Relaxed crystal structures

Mo7C2 (P-3m1), relaxed in r2SCAN:
{"group": "P-3m1", "cell": {"a": 3.002, "c": 15.771}, "sites": [["Mo", "1a", 0, 0, 0], ["Mo", "2c", 0, 0, 0.2929], ["Mo", "2d", "1/3", "2/3", 0.1398], ["Mo", "2d", "1/3", "2/3", 0.5632], ["C", "2d", "1/3", "2/3", 0.7832]]}

Mo7C2 (Cmc21), relaxed in r2SCAN:
{"group": "Cmc2_1", "cell": {"a": 3.071, "b": 34.357, "c": 4.64}, "sites": [["Mo", "4a", 0, 0.0324, 0.0229], ["Mo", "4a", 0, 0.6012, 0], ["Mo", "4a", 0, 0.1875, -0.0383], ["Mo", "4a", 0, 0.7646, -0.0539], ["Mo", "4a", 0, 0.3396, -0.042], ["Mo", "4a", 0, 0.9069, 0.0252], ["Mo", "4a", 0, 0.4687, 0.0165], ["C", "4a", 0, 0.1358, 0.1973], ["C", "4a", 0, 0.7121, 0.7081]]}

Mo7C2 (P21), relaxed in r2SCAN:
{"group": "P2_1", "cell": {"a": 7.632, "b": 4.697, "c": 7.775, "beta": 118.42}, "sites": [["Mo", "2a", 0.192, 0.2243, 0.2528], ["Mo", "2a", 0.4775, 0.2447, 0.0976], ["Mo", "2a", 0.7756, 0.2352, 0.9569], ["Mo", "2a", 0.0473, 0.2689, 0.8231], ["Mo", "2a", 0.3396, 0.2747, 0.6742], ["Mo", "2a", 0.6361, 0.25, 0.5235], ["Mo", "2a", 0.92, 0.2678, 0.394], ["C", "2a", 0.276, 0.0017, 0.8519], ["C", "2a", 0.5747, -0.0011, 0.7097]]}

Mo7C2 (Cmcm), relaxed in r2SCAN:
{"group": "Cmcm", "cell": {"a": 4.352, "b": 25.76, "c": 4.349}, "sites": [["Mo", "4c", 0, 0.5339, 0.25], ["Mo", "4c", 0, 0.1187, 0.25], ["Mo", "4c", 0, 0.6935, 0.25], ["Mo", "4c", 0, 0.2505, 0.25], ["Mo", "4c", 0, 0.8146, 0.25], ["Mo", "4c", 0, 0.3786, 0.25], ["Mo", "4c", 0, 0.9594, 0.25], ["C", "4c", 0, 0.0384, 0.25], ["C", "4c", 0, 0.6133, 0.25]]}

Mo7C2 (Pmn21), relaxed in r2SCAN:
{"group": "Pmn2_1", "cell": {"a": 3.072, "b": 68.697, "c": 4.612}, "sites": [["Mo", "2a", 0, 0.0073, 0.9435], ["Mo", "2a", 0.5, 0.0456, 0.9612], ["Mo", "2a", 0, 0.0838, 0.9436], ["Mo", "2a", 0.5, 0.1222, 0.9615], ["Mo", "2a", 0, 0.1604, 0.9438], ["Mo", "2a", 0.5, 0.1987, 0.9614], ["Mo", "2a", 0, 0.237, 0.941], ["Mo", "2a", 0.5, 0.2746, 0.955], ["Mo", "2a", 0, 0.3083, 0.0234], ["Mo", "2a", 0.5, 0.3391, 0.0151], ["Mo", "2a", 0, 0.3713, 0.0199], ["Mo", "2a", 0.5, 0.4034, 0.0172], ["Mo", "2a", 0, 0.4356, 0.0185], ["Mo", "2a", 0.5, 0.4678, 0.0179], ["Mo", "2a", 0, 0.5, 0.0181], ["Mo", "2a", 0.5, 0.5322, 0.0184], ["Mo", "2a", 0, 0.5644, 0.0176], ["Mo", "2a", 0.5, 0.5966, 0.0187], ["Mo", "2a", 0, 0.6289, 0.0167], ["Mo", "2a", 0.5, 0.6611, 0.0206], ["Mo", "2a", 0, 0.6956, -0.0015], ["Mo", "2a", 0.5, 0.7391, 0.9591], ["Mo", "2a", 0, 0.7776, 0.9444], ["Mo", "2a", 0.5, 0.816, 0.9614], ["Mo", "2a", 0, 0.8543, 0.9434], ["Mo", "2a", 0.5, 0.8925, 0.9612], ["Mo", "2a", 0, 0.9308, 0.9435], ["Mo", "2a", 0.5, 0.969, 0.9611], ["C", "2a", 0, 0.9809, 0.7023], ["C", "2a", 0, 0.0574, 0.7022], ["C", "2a", 0, 0.1339, 0.7024], ["C", "2a", 0, 0.2105, 0.7018], ["C", "2a", 0, 0.2869, 0.6933], ["C", "2a", 0, 0.9043, 0.7024], ["C", "2a", 0, 0.8278, 0.7025], ["C", "2a", 0, 0.7514, 0.7051]]}

Mo7C2 (P21/c), relaxed in r2SCAN:
{"group": "P2_1/c", "cell": {"a": 34.252, "b": 4.632, "c": 6.147, "beta": 90.09}, "sites": [["Mo", "4e", 0.0122, 0.7545, 0.3777], ["Mo", "4e", 0.0885, 0.7453, 0.1233], ["Mo", "4e", 0.1647, 0.7527, 0.3776], ["Mo", "4e", 0.2414, 0.7413, 0.1194], ["Mo", "4e", 0.311, 0.7781, 0.372], ["Mo", "4e", 0.3718, 0.7491, 0.1242], ["Mo", "4e", 0.4358, 0.7513, 0.3745], ["Mo", "4e", 0.5002, 0.7508, 0.1248], ["Mo", "4e", 0.5648, 0.7493, 0.3756], ["Mo", "4e", 0.6292, 0.7581, 0.125], ["Mo", "4e", 0.7013, 0.7473, 0.3775], ["Mo", "4e", 0.7836, 0.7426, 0.1199], ["Mo", "4e", 0.8593, 0.7558, 0.3772], ["Mo", "4e", 0.9358, 0.745, 0.1207], ["C", "4e", 0.0382, 0.0005, 0.1226], ["C", "4e", 0.1145, 0.0009, 0.8795], ["C", "4e", 0.1911, -0.0015, 0.1236], ["C", "4e", 0.2671, 0.0245, 0.8741]]}

Mo7C2 (Pmma), no spin, relaxed in r2SCAN:
{"group": "Pmma", "cell": {"a": 4.352, "b": 4.354, "c": 51.093}, "sites": [["Mo", "2f", 0.25, 0.5, 0.0181], ["Mo", "2e", 0.25, 0, 0.0596], ["Mo", "2f", 0.25, 0.5, 0.0983], ["Mo", "2e", 0.25, 0, 0.1344], ["Mo", "2f", 0.25, 0.5, 0.1732], ["Mo", "2e", 0.25, 0, 0.215], ["Mo", "2f", 0.25, 0.5, 0.2534], ["Mo", "2e", 0.25, 0, 0.2939], ["Mo", "2f", 0.25, 0.5, 0.3266], ["Mo", "2e", 0.25, 0, 0.3588], ["Mo", "2f", 0.25, 0.5, 0.3899], ["Mo", "2e", 0.25, 0, 0.4216], ["Mo", "2f", 0.25, 0.5, 0.453], ["Mo", "2e", 0.25, 0, 0.4842], ["Mo", "2f", 0.25, 0.5, 0.5156], ["Mo", "2e", 0.25, 0, 0.5468], ["Mo", "2f", 0.25, 0.5, 0.5785], ["Mo", "2e", 0.25, 0, 0.6094], ["Mo", "2f", 0.25, 0.5, 0.6408], ["Mo", "2e", 0.25, 0, 0.67], ["Mo", "2f", 0.25, 0.5, 0.7073], ["Mo", "2e", 0.25, 0, 0.7501], ["Mo", "2f", 0.25, 0.5, 0.7878], ["Mo", "2e", 0.25, 0, 0.8243], ["Mo", "2f", 0.25, 0.5, 0.8627], ["Mo", "2e", 0.25, 0, 0.9044], ["Mo", "2f", 0.25, 0.5, 0.9432], ["Mo", "2e", 0.25, 0, 0.9792], ["C", "2e", 0.25, 0, 0.0194], ["C", "2f", 0.25, 0.5, 0.0582], ["C", "2f", 0.25, 0.5, 0.903], ["C", "2e", 0.25, 0, 0.8643], ["C", "2e", 0.25, 0, 0.1746], ["C", "2f", 0.25, 0.5, 0.2134], ["C", "2f", 0.25, 0.5, 0.7478], ["C", "2e", 0.25, 0, 0.7102]]}

Mo7C2 (I4/mmm), relaxed in r2SCAN:
{"group": "I4/mmm", "cell": {"a": 3.067, "c": 26.029}, "sites": [["Mo", "2a", 0, 0, 0], ["Mo", "4e", 0, 0, 0.4185], ["Mo", "4e", 0, 0, 0.1601], ["Mo", "4e", 0, 0, 0.2815], ["C", "4e", 0, 0, 0.0802]]}
